Relaxed structures: Pm-3m ScPt3(111) on R-3c Al2O3(0001)

3 cells of ScPt3(111) on 4 of Al2O3(0001), with [1-21] along [1-210]; the film is strained by −2.4% and −2.4% in the plane and +2.0% along its normal. The learned potential PET-MAD placed the film on the substrate, for up to three pairs of terminations. DFT then relaxed up to 6 Å on each side of the interface, with the rest of the substrate held and the rest of the film rigid, and the same atoms of each slab alone.

The interface (64 Al, 96 O, 54 Pt and 18 Sc atoms), relaxed in r2SCAN+rVV10:
232
Lattice="9.4981 0 0 -4.7491 8.2256 0 0 0 43.2" pbc="T T F"
Al 0.001 2.742 6.744
Al 4.75 2.742 6.744
Al -2.374 6.855 6.744
Al 2.375 6.855 6.744
O 3.249 0.062 6.937
O 7.998 0.062 6.937
O 0.804 1.268 6.937
O 5.553 1.268 6.937
O 3.071 2.781 6.936
O 7.82 2.781 6.936
O 0.875 4.175 6.937
O 5.624 4.175 6.937
O -1.571 5.381 6.937
O 3.178 5.381 6.937
O 0.697 6.894 6.936
O 5.446 6.894 6.936
Al 2.375 1.37 7.82
Al 7.124 1.37 7.82
Al 0 5.483 7.82
Al 4.749 5.483 7.82
Al 0 0 8.083
Al 4.749 0 8.083
Al -2.374 4.112 8.083
Al 2.375 4.112 8.083
O 1.637 0.089 9.084
O 6.386 0.089 9.084
O 3.853 1.371 9.085
O 8.602 1.371 9.085
O 1.634 2.649 9.083
O 6.383 2.649 9.083
O -0.737 4.202 9.084
O 4.012 4.202 9.084
O 1.478 5.484 9.085
O 6.227 5.484 9.085
O -0.74 6.762 9.083
O 4.009 6.762 9.083
Al 0 2.741 9.958
Al 4.749 2.741 9.958
Al -2.375 6.854 9.958
Al 2.375 6.854 9.958
Al 2.374 1.371 10.415
Al 7.123 1.371 10.415
Al 0 5.484 10.415
Al 4.749 5.484 10.415
O 0.727 1.482 11.261
O 5.476 1.482 11.261
O -1.454 2.742 11.261
O 3.295 2.742 11.261
O 0.727 4.001 11.261
O 5.476 4.001 11.261
O -1.647 5.595 11.261
O 3.102 5.595 11.261
O -3.829 6.855 11.261
O 0.92 6.855 11.261
O -1.647 8.114 11.261
O 3.102 8.114 11.261
Al 0 0 12.099
Al 4.749 0 12.099
Al -2.375 4.113 12.099
Al 2.375 4.113 12.099
Al 0 2.742 12.582
Al 4.749 2.742 12.582
Al -2.375 6.855 12.582
Al 2.374 6.855 12.582
O 1.454 0 13.42
O 6.203 0 13.42
O -0.727 1.26 13.42
O 4.022 1.26 13.42
O 1.647 2.853 13.42
O 6.396 2.853 13.42
O -0.92 4.113 13.42
O 3.829 4.113 13.42
O -3.102 5.372 13.42
O 1.647 5.372 13.42
O -0.727 6.966 13.42
O 4.022 6.966 13.42
Al 2.374 1.371 14.258
Al 7.124 1.371 14.258
Al 0 5.484 14.258
Al 4.749 5.484 14.258
Al 0 0 14.74
Al 4.749 0 14.74
Al -2.375 4.113 14.74
Al 2.375 4.113 14.74
O 3.102 0.111 15.578
O 7.851 0.111 15.578
O 0.92 1.371 15.578
O 5.669 1.371 15.578
O 3.102 2.631 15.578
O 7.851 2.631 15.578
O 0.727 4.224 15.578
O 5.476 4.224 15.578
O -1.454 5.484 15.578
O 3.295 5.484 15.578
O 0.727 6.743 15.578
O 5.476 6.743 15.578
Al 0 2.742 16.416
Al 4.749 2.742 16.416
Al -2.375 6.855 16.416
Al 2.374 6.855 16.416
Al 2.374 1.371 16.899
Al 7.124 1.371 16.899
Al 0 5.484 16.899
Al 4.749 5.484 16.899
O -0.727 1.482 17.737
O 4.022 1.482 17.737
O 1.454 2.742 17.737
O 6.203 2.742 17.737
O -0.727 4.001 17.737
O 4.022 4.001 17.737
O -3.102 5.595 17.737
O 1.647 5.595 17.737
O -0.92 6.855 17.737
O 3.829 6.855 17.737
O -3.102 8.114 17.737
O 1.647 8.114 17.737
Al 0 0 18.556
Al -2.367 4.12 18.574
Al 2.365 4.116 18.574
Al 0.002 8.216 18.574
Al -0.006 2.741 19.051
Al 4.749 2.742 19.072
Al 2.378 6.849 19.051
Al -2.372 6.86 19.052
O 3.306 0.012 19.881
O 8.013 0.009 19.89
O 0.749 1.281 19.891
O 5.52 1.262 19.941
O 3.082 2.813 19.941
O 7.836 2.858 19.881
O 0.902 4.088 19.917
O 5.645 4.151 19.941
O -1.659 5.4 19.918
O 3.106 5.357 19.879
O 5.484 6.936 19.892
O 0.757 6.963 19.917
Al 2.396 1.327 20.842
Al 7.151 1.413 20.84
Al 4.698 5.486 20.84
Al 0.001 5.484 20.885
Al 9.497 -0.001 21.128
Al 2.34 4.059 21.188
Al -2.404 4.17 21.189
Al 0.064 8.223 21.189
O 1.577 0.135 21.965
O 3.896 1.334 22.03
O 8.591 1.298 21.962
O 6.395 2.708 22.025
O -0.819 4.219 21.99
O 3.957 4.185 22.024
O 1.504 5.406 21.985
O -0.685 6.825 21.988
O 4.076 6.791 21.965
O 1.582 2.746 22.317
O -3.16 5.483 22.321
O 1.578 8.221 22.32
Al -0.204 2.735 22.567
Al 4.75 2.744 22.621
Al 2.478 6.678 22.568
Al -2.275 7.035 22.568
Sc 6.277 0.117 24.458
Sc 1.712 2.733 24.458
Sc 6.259 5.378 24.461
Pt 3.942 1.338 24.728
Pt 6.385 2.748 24.733
Pt 3.928 4.158 24.733
Pt -0.73 1.402 24.777
Pt -0.731 4.111 24.756
Pt 1.573 5.544 24.774
Pt -0.832 6.821 24.769
Pt 3.914 6.906 24.762
Pt -3.171 8.164 24.772
Pt 5.543 1.375 27.029
Pt 3.168 2.746 27.03
Sc -1.563 2.752 27.041
Pt 0.802 4.105 27.048
Pt 5.543 4.119 27.028
Sc 3.159 5.504 27.042
Sc -1.589 8.213 27.043
Pt 7.903 0.01 27.051
Pt 0.807 1.381 27.053
Pt -1.593 5.481 27.053
Pt 5.537 6.845 27.057
Pt 0.794 6.873 27.052
Sc 0.003 0.006 29.367
Pt 4.752 0.006 29.367
Pt 2.377 1.377 29.367
Pt 7.127 1.377 29.367
Pt 0.003 2.748 29.367
Sc 4.752 2.748 29.367
Pt -2.372 4.119 29.367
Pt 2.377 4.119 29.367
Sc 0.003 5.49 29.367
Pt 4.752 5.49 29.367
Pt -2.372 6.861 29.367
Pt 2.377 6.861 29.367
Pt 1.586 0.006 31.707
Sc 6.335 0.006 31.707
Pt -0.789 1.377 31.707
Pt 3.961 1.377 31.707
Sc 1.586 2.748 31.707
Pt 6.335 2.748 31.707
Pt -0.789 4.119 31.707
Pt 3.961 4.119 31.707
Sc -3.163 5.49 31.707
Pt 1.586 5.49 31.707
Pt -0.789 6.861 31.707
Pt 3.961 6.861 31.707
Pt 7.922 0.006 34.016
Pt 0.795 1.375 34.017
Pt 5.543 1.379 34.017
Pt 3.172 2.748 34.016
Pt 0.794 4.121 34.017
Pt 5.544 4.117 34.017
Pt -1.577 5.49 34.016
Pt -3.955 6.863 34.017
Pt 0.795 6.859 34.017
Sc 3.17 0.006 34.06
Sc -1.579 2.748 34.06
Sc 3.17 5.49 34.06
Pt 4.733 0.008 36.339
Pt 2.389 1.361 36.337
Pt 7.138 1.396 36.338
Pt -0.017 2.75 36.339
Pt -2.361 4.103 36.337
Pt 2.389 4.138 36.338
Pt 4.733 5.492 36.339
Pt 2.389 6.845 36.337
Pt -2.36 6.88 36.338
Sc 0.005 0.007 36.404
Sc 4.754 2.749 36.404
Sc 0.005 5.491 36.404

The strained slab of Pm-3m ScPt3(111) alone (54 Pt and 18 Sc atoms), relaxed in r2SCAN+rVV10:
72
Lattice="9.4981 0 0 -4.7491 8.2256 0 0 0 25.6" pbc="T T F"
Sc 6.328 -0.001 6.916
Sc 1.579 2.741 6.916
Sc 6.328 5.483 6.916
Pt 1.604 0.002 7.01
Pt 3.951 1.365 6.995
Pt 8.692 1.393 7.01
Pt 6.353 2.744 7.01
Pt -0.798 4.107 6.995
Pt 3.943 4.135 7.01
Pt 1.604 5.486 7.01
Pt 3.951 6.849 6.995
Pt -0.806 6.877 7.01
Sc 3.164 0.004 9.264
Pt 7.91 0 9.319
Pt 0.791 1.376 9.319
Pt 5.537 1.369 9.319
Sc -1.585 2.746 9.264
Pt 3.16 2.742 9.319
Pt 0.788 4.111 9.319
Pt 5.54 4.118 9.319
Pt -1.589 5.484 9.319
Sc 3.164 5.487 9.264
Pt 0.791 6.86 9.319
Pt 5.537 6.853 9.319
Sc -0.002 0.004 11.634
Pt 4.747 0.004 11.634
Pt 2.373 1.375 11.634
Pt 7.122 1.375 11.634
Pt -0.002 2.746 11.634
Sc 4.747 2.746 11.634
Pt -2.377 4.117 11.634
Pt 2.373 4.117 11.634
Sc -0.002 5.488 11.634
Pt 4.747 5.488 11.634
Pt -2.377 6.858 11.634
Pt 2.373 6.858 11.634
Pt 1.581 0.004 13.974
Sc 6.33 0.004 13.974
Pt -0.793 1.375 13.974
Pt 3.956 1.375 13.974
Sc 1.581 2.746 13.974
Pt 6.33 2.746 13.974
Pt -0.793 4.117 13.974
Pt 3.956 4.117 13.974
Sc -3.168 5.488 13.974
Pt 1.581 5.488 13.974
Pt -0.793 6.858 13.974
Pt 3.956 6.858 13.974
Sc 3.165 0.004 16.328
Pt 7.917 0.004 16.283
Pt 0.79 1.373 16.284
Pt 5.538 1.377 16.285
Sc -1.584 2.746 16.328
Pt 3.168 2.745 16.283
Pt 0.789 4.119 16.285
Pt 5.539 4.115 16.284
Pt -1.581 5.487 16.283
Sc 3.165 5.488 16.328
Pt -3.96 6.861 16.285
Pt 0.79 6.856 16.284
Pt 4.728 0.006 18.606
Pt 2.384 1.359 18.604
Pt 7.133 1.394 18.605
Pt -0.021 2.748 18.606
Pt -2.365 4.1 18.604
Pt 2.384 4.136 18.605
Pt 4.728 5.489 18.606
Pt 2.384 6.842 18.604
Pt -2.365 6.878 18.605
Sc 0 0.005 18.671
Sc 4.749 2.747 18.671
Sc 0 5.489 18.671
